Relaxed structures from a DFT study of Al2O3 (R-3c); corundum-type structure, in tension along [10-10]

They can include metastable forms, forms that only their symmetry keeps from distorting, and reference structures, such as a clean host or a free molecule. Many lattices were held, and may come from another functional.

The crystal (Al2O3), relaxed in r2SCAN with its tensile strain held at 1% and its other strains free:
{"group": "C2/c", "cell": {"a": 8.319, "b": 4.742, "c": 5.13, "beta": 122.61}, "sites": [["Al", "8f", 0.1026, 0.2504, 0.556], ["O", "4e", 0, 0.4436, 0.75], ["O", "8f", 0.153, 0.0967, 0.2506]]}

The crystal (Al2O3), relaxed in r2SCAN with its tensile strain held at 2.5% and its other strains free:
{"group": "C2/c", "cell": {"a": 8.443, "b": 4.72, "c": 5.137, "beta": 122.92}, "sites": [["Al", "8f", 0.1038, 0.2511, 0.0568], ["O", "4e", 0, 0.4435, 0.25], ["O", "8f", 0.153, 0.0963, 0.7516]]}

The crystal (Al2O3), relaxed in r2SCAN with its tensile strain held at 5% and its other strains free:
{"group": "C2/c", "cell": {"a": 8.648, "b": 4.683, "c": 5.147, "beta": 123.33}, "sites": [["Al", "8f", 0.1059, 0.2523, 0.0579], ["O", "4e", 0, 0.4438, 0.25], ["O", "8f", 0.1532, 0.0952, 0.7536]]}

The crystal (Al2O3), relaxed in r2SCAN with its tensile strain held at 7.5% and its other strains free:
{"group": "C2/c", "cell": {"a": 8.854, "b": 4.643, "c": 5.152, "beta": 123.56}, "sites": [["Al", "8f", 0.1084, 0.2538, 0.5592], ["O", "4e", 0, 0.4445, 0.75], ["O", "8f", 0.1539, 0.0933, 0.2564]]}

The crystal (Al2O3), relaxed in r2SCAN with its tensile strain held at 10% and its other strains free:
{"group": "C2/c", "cell": {"a": 9.06, "b": 4.596, "c": 5.145, "beta": 123.42}, "sites": [["Al", "8f", 0.112, 0.2566, 0.0612], ["O", "4e", 0, 0.4458, 0.25], ["O", "8f", 0.1558, 0.0896, 0.7611]]}

The crystal (Al2O3), relaxed in r2SCAN with its tensile strain held at 12.5% and its other strains free:
{"group": "C2/c", "cell": {"a": 9.266, "b": 4.533, "c": 5.111, "beta": 122.29}, "sites": [["Al", "8f", 0.1181, 0.2377, 0.0652], ["O", "4e", 0, 0.0514, 0.25], ["O", "8f", 0.1606, 0.4179, 0.7704]]}

The crystal (Al2O3), relaxed in r2SCAN with its tensile strain held at 8.75% and its other strains free:
{"group": "C2/c", "cell": {"a": 8.957, "b": 4.619, "c": 5.148, "beta": 123.48}, "sites": [["Al", "8f", 0.1103, 0.2553, 0.5604], ["O", "4e", 0, 0.4451, 0.75], ["O", "8f", 0.1549, 0.0913, 0.259]]}

The crystal (Al2O3), relaxed in r2SCAN with its tensile strain held at 10.85% and its other strains free:
{"group": "C2/c", "cell": {"a": 9.13, "b": 4.575, "c": 5.133, "beta": 123.08}, "sites": [["Al", "8f", 0.114, 0.2584, 0.0627], ["O", "4e", 0, 0.4465, 0.25], ["O", "8f", 0.1573, 0.0873, 0.7641]]}

The crystal (Al2O3), relaxed in PBEsol with its tensile strain held at 1% and its other strains free:
{"group": "C2/c", "cell": {"a": 8.354, "b": 4.761, "c": 5.145, "beta": 122.67}, "sites": [["Al", "8f", 0.1029, 0.2504, 0.0568], ["O", "4e", 0, 0.444, 0.25], ["O", "8f", 0.1528, 0.097, 0.7506]]}

The crystal (Al2O3), relaxed in PBEsol with its tensile strain held at 2.5% and its other strains free:
{"group": "C2/c", "cell": {"a": 8.478, "b": 4.739, "c": 5.152, "beta": 122.99}, "sites": [["Al", "8f", 0.104, 0.2511, 0.0575], ["O", "4e", 0, 0.4438, 0.25], ["O", "8f", 0.1527, 0.0967, 0.7516]]}

The crystal (Al2O3), relaxed in PBEsol with its tensile strain held at 5% and its other strains free:
{"group": "C2/c", "cell": {"a": 8.685, "b": 4.699, "c": 5.163, "beta": 123.42}, "sites": [["Al", "8f", 0.1061, 0.2523, 0.0587], ["O", "4e", 0, 0.4437, 0.25], ["O", "8f", 0.1529, 0.0958, 0.7537]]}

The crystal (Al2O3), relaxed in PBEsol with its tensile strain held at 7.5% and its other strains free:
{"group": "C2/c", "cell": {"a": 8.891, "b": 4.66, "c": 5.168, "beta": 123.7}, "sites": [["Al", "8f", 0.1085, 0.2539, 0.0601], ["O", "4e", 0, 0.4443, 0.25], ["O", "8f", 0.1535, 0.0941, 0.7563]]}

The crystal (Al2O3), relaxed in PBEsol with its tensile strain held at 10% and its other strains free:
{"group": "C2/c", "cell": {"a": 9.098, "b": 4.615, "c": 5.164, "beta": 123.67}, "sites": [["Al", "8f", 0.1117, 0.2563, 0.0619], ["O", "4e", 0, 0.4453, 0.25], ["O", "8f", 0.1552, 0.091, 0.7604]]}

The crystal (Al2O3), relaxed in PBEsol with its tensile strain held at 15% and its other strains free:
{"group": "C2/c", "cell": {"a": 9.512, "b": 4.489, "c": 5.113, "beta": 121.71}, "sites": [["Al", "8f", 0.1223, 0.2329, 0.5685], ["O", "4e", 0, 0.0495, 0.75], ["O", "8f", 0.1643, 0.4231, 0.278]]}

The crystal (Al2O3), relaxed in PBEsol with its tensile strain held at 13.75% and its other strains free:
{"group": "C2/c", "cell": {"a": 9.408, "b": 4.523, "c": 5.124, "beta": 122.28}, "sites": [["Al", "8f", 0.1196, 0.2359, 0.0668], ["O", "4e", 0, 0.0512, 0.25], ["O", "8f", 0.1617, 0.419, 0.7729]]}

The crystal (Al2O3), relaxed in PBEsol with its tensile strain held at 13.13% and its other strains free:
{"group": "C2/c", "cell": {"a": 9.357, "b": 4.537, "c": 5.129, "beta": 122.55}, "sites": [["Al", "8f", 0.1185, 0.2374, 0.0661], ["O", "4e", 0, 0.0521, 0.25], ["O", "8f", 0.1604, 0.4171, 0.7705]]}

The crystal (Al2O3), relaxed in PBEsol with its tensile strain held at 12.08% and its other strains free:
{"group": "C2/c", "cell": {"a": 9.27, "b": 4.565, "c": 5.143, "beta": 123.02}, "sites": [["Al", "8f", 0.116, 0.2398, 0.5646], ["O", "4e", 0, 0.0532, 0.75], ["O", "8f", 0.1583, 0.4139, 0.2666]]}

The crystal (Al2O3), relaxed in PBEsol with its tensile strain held at 12.5% and its other strains free:
{"group": "C2/c", "cell": {"a": 9.305, "b": 4.554, "c": 5.138, "beta": 122.84}, "sites": [["Al", "8f", 0.1169, 0.2388, 0.5652], ["O", "4e", 0, 0.0528, 0.75], ["O", "8f", 0.1591, 0.4152, 0.2682]]}

The crystal (Al2O3), relaxed in PBEsol with its tensile strain held at 11.47% and its other strains free:
{"group": "C2/c", "cell": {"a": 9.22, "b": 4.581, "c": 5.152, "beta": 123.3}, "sites": [["Al", "8f", 0.1145, 0.2588, 0.5636], ["O", "4e", 0, 0.4462, 0.75], ["O", "8f", 0.1571, 0.0879, 0.2644]]}

The crystal (Al2O3), relaxed in RPBE with its tensile strain held at 1% and its other strains free:
{"group": "C2/c", "cell": {"a": 8.464, "b": 4.824, "c": 5.221, "beta": 122.59}, "sites": [["Al", "8f", 0.1029, 0.2504, 0.0569], ["O", "4e", 0, 0.4438, 0.25], ["O", "8f", 0.1531, 0.0965, 0.7506]]}

The crystal (Al2O3), relaxed in RPBE with its tensile strain held at 2.5% and its other strains free:
{"group": "C2/c", "cell": {"a": 8.59, "b": 4.801, "c": 5.226, "beta": 122.85}, "sites": [["Al", "8f", 0.1042, 0.2511, 0.5575], ["O", "4e", 0, 0.444, 0.75], ["O", "8f", 0.1532, 0.0958, 0.2518]]}

The crystal (Al2O3), relaxed in RPBE with its tensile strain held at 5% and its other strains free:
{"group": "C2/c", "cell": {"a": 8.799, "b": 4.761, "c": 5.233, "beta": 123.19}, "sites": [["Al", "8f", 0.1064, 0.2523, 0.0586], ["O", "4e", 0, 0.4445, 0.25], ["O", "8f", 0.1535, 0.0943, 0.7542]]}

The crystal (Al2O3), relaxed in RPBE with its tensile strain held at 7.5% and its other strains free:
{"group": "C2/c", "cell": {"a": 9.009, "b": 4.715, "c": 5.232, "beta": 123.22}, "sites": [["Al", "8f", 0.1096, 0.2545, 0.0603], ["O", "4e", 0, 0.4461, 0.25], ["O", "8f", 0.155, 0.0911, 0.7582]]}

The crystal (Al2O3), relaxed in RPBE with its tensile strain held at 12.5% and its other strains free:
{"group": "C2/c", "cell": {"a": 9.428, "b": 4.595, "c": 5.182, "beta": 121.43}, "sites": [["Al", "8f", 0.1206, 0.2358, 0.0671], ["O", "4e", 0, 0.048, 0.25], ["O", "8f", 0.1634, 0.4228, 0.7754]]}

The crystal (Al2O3), relaxed in RPBE with its tensile strain held at 8.75% and its other strains free:
{"group": "C2/c", "cell": {"a": 9.113, "b": 4.689, "c": 5.225, "beta": 123.02}, "sites": [["Al", "8f", 0.1119, 0.2562, 0.5616], ["O", "4e", 0, 0.4471, 0.75], ["O", "8f", 0.1563, 0.0888, 0.2611]]}

The crystal (Al2O3), relaxed in RPBE with its tensile strain held at 11.25% and its other strains free:
{"group": "C2/c", "cell": {"a": 9.323, "b": 4.628, "c": 5.197, "beta": 122.1}, "sites": [["Al", "8f", 0.1175, 0.2389, 0.065], ["O", "4e", 0, 0.05, 0.25], ["O", "8f", 0.1606, 0.4183, 0.7698]]}

The crystal (Al2O3), relaxed in RPBE with its tensile strain held at 10% and its other strains free:
{"group": "C2/c", "cell": {"a": 9.218, "b": 4.66, "c": 5.213, "beta": 122.68}, "sites": [["Al", "8f", 0.1144, 0.2582, 0.0631], ["O", "4e", 0, 0.4481, 0.25], ["O", "8f", 0.158, 0.0859, 0.7647]]}
